Relaxed surfaces of INbO6 (R-3)

Miller indices refer to the conventional cell with roughly a = 5.0 Å, c = 13.3 Å. A slab's termination, or an adsorbate's site, needn't be the most stable one. Unless it was free, the lattice is the bulk crystal's, which may come from another functional.

A (11-20) slab (5 I, 5 Nb and 30 O atoms), relaxed in r2SCAN+rVV10:
40
Lattice="5.283 0 0 0.4271 7.3063 0 0 0 28.0841" pbc="T T F"
O 2.145 0.853 7.381
O 0.954 0.72 8.215
O 3.018 5.482 8.405
Nb 2.98 7.253 9.023
I 2.875 3.534 9.064
O 2.937 1.845 9.824
O 1.261 3.994 9.808
O 4.762 6.913 9.978
O 3.936 4.136 10.449
O 1.985 6.83 10.642
O 0.166 1.777 11.008
Nb 0.224 3.628 11.548
I 5.697 7.282 11.506
O 5.592 5.502 12.08
O 3.72 0.386 12.45
O 1.877 3.246 12.518
O 1.004 0.375 13.028
O 4.419 3.237 13.11
O 2.988 5.409 13.481
Nb 2.642 0 14.042
I 2.855 3.653 14.042
O 2.722 1.897 14.603
O 1.291 4.07 14.974
O 4.706 6.931 15.056
O 3.833 4.06 15.566
O 1.991 6.921 15.634
O 0.118 1.804 16.005
Nb 5.486 3.679 16.536
I 0.013 0.024 16.578
O 5.544 5.529 17.076
O 3.725 0.476 17.442
O 1.775 3.171 17.635
O 0.948 0.393 18.107
O 4.449 3.312 18.276
O 2.773 5.461 18.26
I 2.835 3.773 19.02
Nb 2.73 0.053 19.061
O 2.692 1.824 19.679
O 4.756 6.587 19.869
O 3.565 6.453 20.703

A (11-20) slab (7 I, 7 Nb and 42 O atoms), relaxed in r2SCAN+rVV10 with the first 20 atoms held:
56
Lattice="5.283 0 0 0.4271 7.3063 0 0 0 33.1491" pbc="T T F"
O 2.968 5.423 13.487
Nb 2.642 0 14.042
I 2.855 3.653 14.042
O 2.743 1.883 14.597
O 1.304 4.047 14.987
O 4.691 6.9 15.075
O 3.874 4.059 15.542
O 1.978 6.913 15.629
O 0.113 1.77 16.02
I 0 0 16.575
Nb 0.214 3.653 16.575
O 5.598 5.536 17.129
O 3.732 0.394 17.52
O 1.836 3.247 17.607
O 1.019 0.406 18.075
O 4.406 3.259 18.162
O 2.968 5.423 18.552
Nb 2.642 0 19.107
I 2.855 3.653 19.107
O 2.743 1.883 19.662
O 2.147 0.856 7.381
O 0.956 0.723 8.217
O 3.02 5.486 8.403
Nb 2.983 7.256 9.024
I 2.878 3.537 9.06
O 2.941 1.849 9.822
O 1.264 3.996 9.805
O 4.764 6.916 9.98
O 3.94 4.14 10.443
O 1.99 6.833 10.645
O 0.169 1.779 11.006
Nb 0.226 3.631 11.545
I 5.701 7.285 11.508
O 5.595 5.505 12.081
O 3.727 0.386 12.458
O 1.877 3.245 12.519
O 1.005 0.384 13.031
O 4.412 3.243 13.093
O 1.299 4.063 20.056
O 4.705 6.922 20.118
O 3.833 4.061 20.63
O 1.983 6.92 20.691
O 0.115 1.801 21.068
I 0.01 0.022 21.641
Nb 5.484 3.676 21.604
O 5.542 5.528 22.143
O 3.72 0.473 22.504
O 1.77 3.166 22.706
O 0.947 0.39 23.169
O 4.447 3.31 23.344
O 2.769 5.457 23.327
Nb 2.727 0.05 24.125
I 2.832 3.769 24.089
O 2.691 1.82 24.746
O 4.754 6.584 24.932
O 3.564 6.451 25.768
